Relaxed structures: In0.25Ga0.75As/In0.5Al0.5P on In0.5Al0.5P(001)

Each layer is strained to the substrate's lattice, and an alloy is one quasirandom cell.

Bulk In0.25Ga0.75As, strained in its (001) plane (16 As, 12 Ga and 4 In atoms), relaxed in r2SCAN+rVV10:
32
Lattice="8.0243 0 0 0 8.0243 0 0 0 11.685" pbc="T T T"
Ga 4.063 4.028 0.702
Ga 7.967 4.034 0.695
Ga 4.076 8.005 0.709
In 7.97 8.002 0.706
As 1.999 4.014 2.006
As 2.105 8.023 2.098
As 6.016 4.029 2.218
As 5.931 8.015 2.308
In 2.018 2.031 3.671
Ga 6 2.026 3.69
In 2.019 5.994 3.673
Ga 6.002 6.003 3.686
As 4.097 2.018 5.219
As 7.935 2.008 5.196
As 4.112 6.006 5.198
As 7.922 6.017 5.176
Ga 4.058 4.025 6.6
Ga 7.971 4.025 6.599
Ga 4.06 8.01 6.602
Ga 7.974 8.011 6.6
As 2.015 4.097 7.928
As 2.006 7.936 7.95
As 6.017 0.002 8.082
As 6.001 4.011 8.06
In 2.029 2.018 9.473
Ga 6.001 2.021 9.478
Ga 2.028 6.001 9.455
Ga 6.005 6.004 9.47
As 8.017 5.93 10.839
As 7.921 2.096 10.93
As 4.032 6.018 10.926
As 4.121 2.002 11.016

A superlattice of the two layers (12 Al, 24 As, 17 Ga, 19 In and 24 P atoms), relaxed in r2SCAN:
96
Lattice="8.0243 0 0 0 8.0243 0 0 0 34.4985" pbc="T T T"
Ga 4.068 4.021 0.749
Ga 7.965 4.023 0.695
Ga 4.08 8.011 0.723
In 7.966 8.005 0.695
As 1.99 4.035 2.021
As 2.099 8.003 2.094
As 6.03 4.005 2.238
As 5.938 0.008 2.312
In 2.015 2.027 3.651
Ga 6.007 2.022 3.712
In 2.016 5.997 3.694
Ga 6.008 6.003 3.674
As 4.089 2.016 5.214
As 7.947 2.005 5.199
As 4.121 6.007 5.195
As 7.916 6.018 5.179
Ga 4.059 4.024 6.595
Ga 7.973 4.024 6.597
Ga 4.061 8.01 6.598
Ga 7.975 8.011 6.597
As 2.015 4.097 7.922
As 2.005 7.935 7.939
As 6.02 0.002 8.071
As 6.003 4.009 8.054
Ga 2.023 6.004 9.44
In 2.026 2.014 9.461
Ga 6.006 2.016 9.465
Ga 6.009 6.007 9.459
As 8.019 5.934 10.831
As 7.921 2.091 10.922
As 4.028 6.026 10.9
As 4.123 1.993 10.989
Ga 4.057 4.028 12.335
Ga 7.966 4.032 12.363
Ga 4.074 8.004 12.378
In 7.973 8.001 12.393
As 2.014 4.003 13.652
As 2.112 0.013 13.78
As 5.989 4.037 13.853
As 5.923 8.008 13.981
Ga 5.973 2.045 15.322
In 2.046 5.98 15.312
In 2.046 2.049 15.354
Ga 5.971 5.985 15.351
As 7.91 2.101 16.792
As 7.935 5.924 16.769
As 4.126 2.022 16.918
As 4.095 6.004 16.896
Al 4.056 4.026 18.308
Al 7.968 4.027 18.275
Al 4.062 8.011 18.293
In 7.969 8.011 18.299
P 1.995 4.01 19.504
P 2.115 0.006 19.617
P 6.019 4.106 19.66
P 5.897 7.933 19.773
In 2.043 2.044 21.106
In 5.983 2.042 21.147
In 2.041 5.985 21.099
Al 5.985 5.986 21.114
P 7.919 6.017 22.457
P 0.012 2.004 22.588
P 4.122 5.901 22.573
P 4.001 2.114 22.704
Al 4.04 4.047 24.046
In 7.988 4.051 24.047
In 4.043 7.983 24.043
In 7.987 7.983 24.045
P 2.112 4.13 25.406
P 5.902 4.016 25.517
P 2.003 7.918 25.52
P 6.016 0.002 25.63
In 2.042 2.043 26.865
Al 5.985 2.039 26.872
Al 2.037 5.989 26.855
Al 5.986 5.99 26.863
P 0.001 5.9 28.103
P 7.917 2.119 28.223
P 4.01 6.024 28.215
P 4.124 2 28.334
Al 4.035 4.047 29.56
Al 7.996 4.05 29.578
Al 4.04 7.988 29.597
In 7.995 7.985 29.563
P 2.019 4.02 30.813
P 5.998 4.139 30.903
P 2.101 8.022 30.935
P 5.921 7.906 31.028
In 5.985 2.048 32.347
In 2.053 2.05 32.405
In 2.05 5.979 32.42
Al 5.985 5.98 32.4
P 8.004 2.107 33.834
P 7.911 5.912 33.763
P 4.138 5.998 33.894
P 4.05 2.019 33.963
